Relaxed structures from a DFT study of interstitial O in amorphous In-Ga-Zn oxide (In:Ga:Zn = 2:3:1)

They can include metastable forms and reference structures, such as a clean host or a free molecule. Learned potentials proposed many of the starting structures, and made any amorphous part.

A periodic cell (Ga36In24O103Zn12, charge -2), relaxed in HSE06:
175
Lattice="12.983 0 0 0 12.983 0 0 0 12.983" pbc="T T T"
O 0.116 4.232 0.117
O 10.382 5.536 0.078
O 2.905 11.648 0.08
Ga 8.886 4.429 0.232
Ga 4.839 12.095 0.183
In 2.069 9.728 0.257
O 5.357 10.033 0.542
O 6.628 12.345 0.502
Ga 9.92 9.065 0.599
In 7.603 1.112 0.842
Ga 6.177 6.296 0.804
Ga 4.959 3.332 0.888
O 0.307 12.619 0.894
Zn 7.253 10.616 1.041
Zn 1.824 3.523 1.058
Ga 11.936 5.326 1.06
O 12.576 7.087 1.167
O 4.285 0.399 1.448
O 8.789 3.001 1.418
O 11.669 2.267 1.513
O 11.293 9.789 1.632
In 2.241 12.938 1.584
O 5.66 4.84 1.734
O 3.126 8.837 1.834
O 6.314 7.673 1.948
O 9.34 0.188 2.027
In 2.175 6.872 2.036
O 9.113 8.169 1.953
Ga 4.93 8.865 1.992
O 0.768 9.959 2.004
Zn 12.25 11.453 2.054
O 1.676 1.853 2.193
Ga 10.098 1.876 2.216
O 1.589 4.909 2.425
Ga 12.321 8.431 2.448
O 4.214 2.865 2.497
O 6.839 1.738 2.748
Ga 12.871 1.669 2.707
Ga 5.118 1.164 2.935
O 11.595 5.105 2.851
O 8.481 5.467 2.875
O 7.751 10.692 2.945
O 3.789 6.576 3.337
O 12.334 0.041 3.383
O 2.478 11.844 3.431
Ga 9.072 11.959 3.379
In 7.887 3.527 3.53
Zn 7.287 6.933 3.468
O 0.845 7.772 3.454
Ga 9.456 9.044 3.498
Ga 0.218 4.632 3.628
In 4.561 4.679 3.591
Ga 1.697 10.123 3.574
O 5.223 9.315 3.764
O 5.373 12.237 3.839
O 9.731 2.406 3.943
O 11.112 8.079 3.943
O 10.2 10.652 4.017
O 0.243 2.889 4.087
In 10.097 6.067 4.093
Ga 6.319 10.726 4.116
Zn 2.274 2.365 4.209
O 4.054 1.248 4.523
O 6.12 3.769 4.672
O 8.406 8.058 4.711
Ga 3.734 12.385 4.683
O 0.292 10.692 4.768
O 2.538 9.228 4.949
O 8.525 12.881 4.87
O 6.052 6.51 5.047
In 4.221 7.832 4.977
O 3.354 3.852 5.155
O 0.622 5.527 5.192
Ga 1.069 7.385 5.231
Ga 9.73 1.233 5.348
Zn 11.579 9.802 5.301
In 0.042 12.754 5.34
O 8.524 4.676 5.399
O 1.556 1.13 5.655
O 11.004 5.362 5.79
O 6.899 10.614 5.851
In 5.192 2.355 6.02
O 11.135 0.302 6.069
O 2.634 6.86 6.076
Ga 6.877 5.115 6.168
Ga 7.495 12.278 6.337
Ga 2.689 5.029 6.411
In 7.106 8.256 6.372
O 0.066 8.492 6.351
O 3.467 11.69 6.351
Ga 9.887 4.014 6.577
Ga 12.622 4.747 6.625
In 1.636 10.188 6.613
O 6.51 0.823 6.697
O 9.073 2.302 6.651
O 5.041 8.5 6.832
O 11.664 3.217 7.002
O 10.688 10.509 6.957
Ga 1.807 2.109 7.199
O 1.415 3.938 7.222
O 0.478 11.751 7.228
O 6.208 3.707 7.296
O 3.662 1.704 7.412
O 7.368 6.469 7.448
Ga 10.632 12.264 7.555
O 3.941 5.414 7.712
O 8.763 12.519 7.704
Ga 3.81 12.883 7.803
O 12.89 6.098 7.935
Ga 12.266 7.825 7.905
Zn 4.598 10.184 7.858
O 10.446 7.864 7.955
O 7.961 9.194 8.097
In 7.971 1.5 8.193
O 9.603 4.652 8.236
O 2.749 9.338 8.166
Ga 9.764 9.551 8.203
Zn 9.149 6.473 8.269
In 4.004 7.39 8.443
O 5.287 11.932 8.4
O 0.798 1.485 8.577
In 11.739 2.152 8.764
Ga 0.679 12.613 8.864
O 11.641 12.974 8.907
In 5.117 4.287 8.975
O 2.603 12.381 9.046
O 12.778 9.036 9.197
O 9.671 2.033 9.462
O 5.234 9.107 9.471
In 0.601 5.39 9.718
Ga 7.076 9.434 9.665
O 6.801 1.098 9.834
O 2.323 7.091 9.844
O 9.968 10.304 9.833
Zn 8.94 4.082 9.879
O 5.004 6.183 10.044
In 1.723 9.075 10.003
Ga 6.011 12.44 10.03
O 12.444 3.669 10.081
O 6.935 4.19 10.123
O 4.383 2.808 10.271
O 9.115 6.243 10.349
O 7.256 11.126 10.397
O 2.227 4.584 10.633
O 0.743 11.791 10.582
In 7.023 6.223 10.813
In 11.724 9.803 10.892
Zn 2.858 11.835 10.914
Zn 6.22 2.52 11.016
O 12.281 6.464 10.953
O 7.1 8.298 11.122
Ga 9.825 1.785 11.297
Ga 2.886 2.992 11.271
O 4.715 12.393 11.322
O 3.205 9.666 11.377
In 9.093 11.536 11.413
In 3.346 6.096 11.528
Ga 10.508 6.584 11.48
O 11.649 1.599 11.593
Ga 12.864 3.012 11.744
O 9.233 3.454 11.699
In 5.135 8.923 11.67
O 1.466 2.016 11.885
O 0.562 9.229 11.856
O 11.122 11.457 11.975
In 12.638 12.821 11.991
O 8.817 0.525 12.085
O 10.655 8.33 12.053
Zn 0.273 7.347 12.35
O 4.944 7.011 12.591
O 7.522 5.601 12.773
O 6.192 2.425 12.904
O 3.466 3.864 12.883
O 2.111 7.016 12.932
O 8.71 10.241 12.938
